Relaxed structures from a DFT study of the reaction NH2* → NH2(g) (desorption of a radical) at a surface Si atom on otherwise H-covered 4H-SiC(0001)

They can include metastable forms and reference structures, such as a clean host or a free molecule. Learned potentials proposed many of the starting structures, and made any amorphous part.

A slab (C48H25NSi48), relaxed in r2SCAN+rVV10 with the first 36 atoms held:
122
Lattice="10.6518 0 0 -5.3259 9.2247 0 0 0 25" pbc="T T F"
H 1.775 0 6
H 7.101 0 6
H -0.888 1.538 6
H 4.438 1.538 6
H 1.775 3.075 6
H 7.101 3.075 6
H -0.888 4.612 6
H 4.438 4.612 6
H -3.551 6.15 6
H 1.775 6.15 6
H -0.888 7.687 6
H 4.438 7.687 6
C 1.775 0 7.08
C 7.101 0 7.08
C -0.888 1.538 7.08
C 4.438 1.538 7.08
C 1.775 3.075 7.08
C 7.101 3.075 7.08
C -0.888 4.612 7.08
C 4.438 4.612 7.08
C -3.551 6.15 7.08
C 1.775 6.15 7.08
C -0.888 7.687 7.08
C 4.438 7.687 7.08
Si 3.551 0 7.707
Si 8.877 0 7.707
Si 0.888 1.538 7.707
Si 6.213 1.538 7.707
Si -1.775 3.075 7.707
Si 3.551 3.075 7.707
Si 0.888 4.612 7.707
Si 6.213 4.612 7.707
Si -1.775 6.15 7.707
Si 3.551 6.15 7.707
Si -4.438 7.687 7.707
Si 0.888 7.687 7.707
C 3.55 0.001 9.589
C 8.877 0 9.588
C 0.888 1.538 9.589
C 6.213 1.537 9.589
C -1.775 3.075 9.588
C 3.55 3.075 9.589
C 0.888 4.612 9.589
C 6.214 4.612 9.588
C 3.55 6.149 9.588
C -1.775 6.15 9.588
C -4.438 7.687 9.589
C 0.887 7.687 9.589
Si 0 0.001 10.222
Si 5.325 0 10.223
Si 2.663 1.538 10.225
Si 7.989 1.538 10.221
Si 0 3.075 10.223
Si 5.325 3.075 10.222
Si -2.663 4.613 10.221
Si 2.663 4.612 10.223
Si 0 6.149 10.222
Si 5.326 6.15 10.221
Si -2.663 7.688 10.223
Si 2.663 7.687 10.221
C 0.001 0.001 12.112
C 5.325 -0.001 12.113
C 2.662 1.538 12.117
C 7.99 1.538 12.11
C 0 3.075 12.113
C 5.325 3.075 12.113
C -2.663 4.613 12.111
C 2.663 4.611 12.113
C 0.001 6.148 12.113
C 5.325 6.149 12.11
C -2.662 7.688 12.113
C 2.663 7.687 12.111
Si 3.55 0.001 12.745
Si 8.876 0 12.737
Si 0.886 1.538 12.744
Si 6.215 1.537 12.737
Si -1.775 3.076 12.737
Si 3.55 3.076 12.745
Si 0.888 4.61 12.744
Si 6.214 4.612 12.736
Si 3.55 6.149 12.737
Si -1.774 6.15 12.739
Si -4.438 7.687 12.737
Si 0.887 7.686 12.739
C 3.549 0.002 14.634
C 0.886 1.539 14.632
C 6.216 1.536 14.618
C -1.775 3.075 14.622
C 3.552 3.077 14.634
C 0.893 4.601 14.628
C 6.216 4.613 14.622
C -1.773 6.149 14.624
C 3.551 6.15 14.624
C -4.438 7.685 14.617
C 0.887 7.685 14.624
C 3.55 9.223 14.622
Si 9.76 1.537 15.234
Si 7.101 3.073 15.237
Si -0.883 4.611 15.24
Si 4.443 4.616 15.235
Si 1.774 6.146 15.241
Si -3.55 6.151 15.239
Si -0.887 7.686 15.245
Si 4.441 7.687 15.237
Si 1.775 9.224 15.239
Si 4.445 1.537 15.251
Si 1.785 3.06 15.268
Si -3.554 9.222 15.252
H 7.102 0.001 16.73
H 4.498 1.526 16.738
H 9.749 1.536 16.729
H 7.097 3.072 16.729
H -0.9 4.613 16.732
H 4.455 4.626 16.73
H -3.553 6.152 16.73
H 1.778 6.163 16.733
H -0.883 7.679 16.736
H 4.444 7.69 16.729
H -3.571 9.171 16.738
N 1.868 2.937 16.973
H 1.061 2.718 17.535
H 2.558 3.441 17.507
